Relaxed structures: P-3m1 SrMg2Bi2(10-11) on Pm-3m SrTiO3(110)

2 cells of SrMg2Bi2(10-11) on 4 of SrTiO3(110), with [11-2-3] along [1-12]; the film is strained by +4.7% and −4.3% in the plane and +0.3% along its normal. The learned potential PET-MAD placed the film on the substrate, for up to three pairs of terminations. DFT then relaxed up to 6 Å on each side of the interface, with the rest of the substrate held and the rest of the film rigid, and the same atoms of each slab alone.

The interface (24 Bi, 24 Mg, 84 O, 40 Sr and 28 Ti atoms), relaxed in r2SCAN+rVV10:
200
Lattice="7.804 5.5182 0 -7.804 5.5182 0 0 0 53.76" pbc="T T F"
O -5.85 4.438 6.633
O -1.948 4.438 6.633
O 1.954 4.438 6.633
O 5.856 4.438 6.633
O 0.002 2.602 7.538
O -3.9 8.12 7.538
O 0.002 8.12 7.538
O 3.904 8.12 7.538
Sr 0.002 0.075 7.715
Ti -1.95 3.034 7.662
Ti 1.952 3.034 7.662
Sr -3.901 5.593 7.715
Sr 0.002 5.593 7.715
Sr 3.903 5.593 7.715
Ti -1.95 8.552 7.662
Ti 1.952 8.552 7.662
O -5.852 6.721 8.952
O -1.95 6.721 8.952
O 1.952 6.721 8.952
O 5.854 6.721 8.952
O -1.952 3.964 9.212
O 1.95 3.964 9.212
O -1.952 9.482 9.212
O 1.951 9.482 9.212
O -3.902 5.502 10.447
O 0 5.502 10.447
O 3.902 5.502 10.447
Ti -5.851 5.583 10.439
Ti -1.949 5.583 10.439
Ti 1.953 5.583 10.439
Ti 5.855 5.583 10.439
O 0 11.02 10.447
Sr -3.901 2.793 10.485
Sr 0.001 2.793 10.485
Sr 3.903 2.793 10.485
Sr 0.001 8.312 10.485
O -1.951 1.38 11.832
O 1.951 1.38 11.832
O -5.853 4.139 11.832
O -1.951 4.139 11.832
O 1.951 4.139 11.832
O 5.853 4.139 11.832
O -1.951 6.898 11.832
O 1.951 6.898 11.832
Sr 0 0 13.211
O -3.902 2.759 13.211
Ti -1.951 2.759 13.211
O 0 2.759 13.211
Ti 1.951 2.759 13.211
O 3.902 2.759 13.211
Sr -3.902 5.518 13.211
Sr 0 5.518 13.211
Sr 3.902 5.518 13.211
Ti -1.951 8.277 13.211
O 0 8.277 13.211
Ti 1.951 8.277 13.211
O -1.951 1.38 14.591
O 1.951 1.38 14.591
O -5.853 4.139 14.591
O -1.951 4.139 14.591
O 1.951 4.139 14.591
O 5.853 4.139 14.591
O -1.951 6.898 14.591
O 1.951 6.898 14.591
O 0 0 15.97
Sr -3.902 2.759 15.97
Sr 0 2.759 15.97
Sr 3.902 2.759 15.97
Ti -5.853 5.518 15.97
O -3.902 5.518 15.97
Ti -1.951 5.518 15.97
O 0 5.518 15.97
Ti 1.951 5.518 15.97
O 3.902 5.518 15.97
Ti 5.853 5.518 15.97
Sr 0 8.277 15.97
O -1.951 1.38 17.35
O 1.951 1.38 17.35
O -5.853 4.139 17.35
O -1.951 4.139 17.35
O 1.951 4.139 17.35
O 5.853 4.139 17.35
O -1.951 6.898 17.35
O 1.951 6.898 17.35
Sr 0 0 18.729
O -3.902 2.759 18.729
Ti -1.951 2.759 18.729
O 0 2.759 18.729
Ti 1.951 2.759 18.729
O 3.902 2.759 18.729
Sr -3.902 5.518 18.729
Sr 0 5.518 18.729
Sr 3.902 5.518 18.729
Ti -1.951 8.277 18.729
O 0 8.277 18.729
Ti 1.951 8.277 18.729
O 1.958 4.205 20.017
O -5.856 4.187 20.055
O 5.858 6.848 20.072
O -1.958 6.868 20.123
O 1.944 1.445 20.218
O -1.963 4.077 20.179
O 1.96 6.959 20.204
O -1.951 9.604 20.152
Ti 5.863 5.53 21.421
Sr -3.894 8.271 21.432
Sr 0.024 8.267 21.423
O -0.018 10.986 21.438
Sr -3.888 2.756 21.484
Sr -0.011 2.761 21.465
O -3.926 5.516 21.52
Ti -1.956 5.496 21.513
O 0.006 5.51 21.497
Ti 2.002 5.54 21.506
O 3.929 5.482 21.451
Ti -5.885 5.556 21.509
O 1.943 3.89 22.607
O 1.958 9.435 22.706
O -1.933 1.429 22.779
O 5.891 4.233 22.95
O -1.956 6.838 22.918
O -1.971 4.207 23.003
O -5.978 6.607 23.097
O 2.03 6.64 23.068
Sr 0.001 5.515 24.073
O -3.977 8.09 24.066
Ti -1.909 8.367 24.096
Ti -1.905 2.576 24.204
O 0.014 2.771 24.198
Ti 1.978 2.939 24.157
Sr -3.934 5.508 24.157
O 0.027 8.131 24.225
O 3.918 8.219 24.249
Ti 1.991 8.418 24.195
Sr -0.001 10.995 24.491
Sr 4.027 5.526 24.593
O 1.918 4.443 25.215
O -5.803 4.255 25.401
O -1.834 1.331 25.526
O -2.225 9.171 25.636
Mg 1.347 4.559 27.073
Mg -2.541 7.917 27.091
Bi -1.653 5.099 27.233
Bi 2.358 2.026 27.634
Sr -1.415 1.738 27.838
Sr -5.344 4.318 27.782
Bi 2.962 6.668 28.134
Bi -0.81 9.639 28.527
Mg 0.149 6.997 29.017
Mg 4.056 4.208 29.14
Mg -2.005 4.706 30.401
Mg 1.885 1.827 30.49
Bi -0.985 2.126 31.303
Bi -4.837 4.82 31.323
Sr 3.293 7.073 31.582
Sr -0.578 9.866 31.739
Bi 3.662 3.8 31.939
Bi -0.24 6.56 31.939
Mg 0.773 3.99 32.732
Mg -3.129 6.75 32.732
Mg -1.276 1.736 34.243
Mg -5.178 4.495 34.243
Bi 3.639 7.446 35.036
Bi -0.263 10.205 35.036
Sr 3.996 4.194 35.332
Sr 0.093 6.953 35.332
Bi 0.453 3.698 35.629
Bi -3.449 6.457 35.629
Mg 1.466 1.129 36.422
Mg -2.436 3.888 36.422
Mg 3.319 7.151 37.933
Mg -0.583 9.91 37.933
Bi 4.333 4.584 38.726
Bi 0.431 7.343 38.726
Sr 0.787 4.091 39.022
Sr -3.115 6.85 39.022
Bi 1.147 0.836 39.319
Bi -2.755 3.595 39.319
Mg 6.061 6.544 40.112
Mg 2.159 9.303 40.112
Mg 4.012 4.29 41.623
Mg 0.11 7.049 41.623
Bi 1.124 4.481 42.416
Bi -2.778 7.24 42.416
Sr 1.48 1.229 42.712
Sr -2.422 3.988 42.712
Bi 5.744 6.212 43.02
Bi 1.842 8.971 43.02
Mg 2.847 6.393 43.883
Mg -1.055 9.152 43.883
Mg 0.788 4.077 45.295
Mg -3.114 6.837 45.295
Bi 1.841 1.574 46.19
Bi -2.061 4.333 46.19
Sr 6.127 6.64 46.344
Sr 2.225 9.399 46.344
Bi 2.543 6.157 46.816
Bi -1.359 8.916 46.816
Mg 3.579 3.585 47.111
Mg -0.323 6.344 47.111

The strained slab of P-3m1 SrMg2Bi2(10-11) alone (24 Bi, 24 Mg and 12 Sr atoms), relaxed in r2SCAN+rVV10:
60
Lattice="7.804 5.5182 0 -7.804 5.5182 0 0 0 33.6" pbc="T T F"
Mg 1.209 4.685 6.866
Mg -2.693 7.444 6.868
Bi 2.244 2.117 7.166
Bi -1.657 4.876 7.166
Sr -1.331 1.647 7.674
Sr -5.233 4.406 7.674
Bi 2.959 6.709 7.759
Bi -0.943 9.467 7.759
Mg 4.014 4.203 8.7
Mg 0.113 6.961 8.7
Mg 1.945 1.88 10.118
Mg -1.957 4.639 10.118
Bi -0.944 2.067 10.97
Bi -4.846 4.826 10.97
Sr 3.284 7.061 11.242
Sr -0.618 9.82 11.241
Bi 3.686 3.8 11.573
Bi -0.216 6.559 11.573
Mg 0.797 3.99 12.366
Mg -3.105 6.749 12.366
Mg -1.252 1.735 13.877
Mg -5.154 4.494 13.877
Bi 3.663 7.445 14.67
Bi -0.239 10.204 14.67
Sr 4.019 4.193 14.966
Sr 0.118 6.952 14.966
Bi 0.477 3.698 15.263
Bi -3.425 6.457 15.263
Mg 1.49 1.128 16.056
Mg -2.412 3.887 16.056
Mg 3.343 7.151 17.567
Mg -0.559 9.91 17.567
Bi 4.357 4.583 18.36
Bi 0.455 7.343 18.36
Sr 0.811 4.091 18.656
Sr -3.091 6.85 18.656
Bi 1.171 0.836 18.953
Bi -2.732 3.595 18.953
Mg 6.085 6.544 19.747
Mg 2.183 9.303 19.747
Mg 4.036 4.289 21.257
Mg 0.134 7.048 21.257
Bi 1.148 4.481 22.05
Bi -2.754 7.24 22.05
Sr 1.504 1.229 22.346
Sr -2.398 3.988 22.346
Bi 5.768 6.211 22.654
Bi 1.866 8.97 22.654
Mg 2.871 6.392 23.517
Mg -1.031 9.152 23.517
Mg 0.812 4.077 24.929
Mg -3.09 6.836 24.929
Bi 1.865 1.573 25.824
Bi -2.037 4.333 25.824
Sr 6.151 6.64 25.978
Sr 2.249 9.399 25.978
Bi 2.567 6.157 26.45
Bi -1.335 8.916 26.45
Mg 3.603 3.585 26.745
Mg -0.299 6.344 26.745
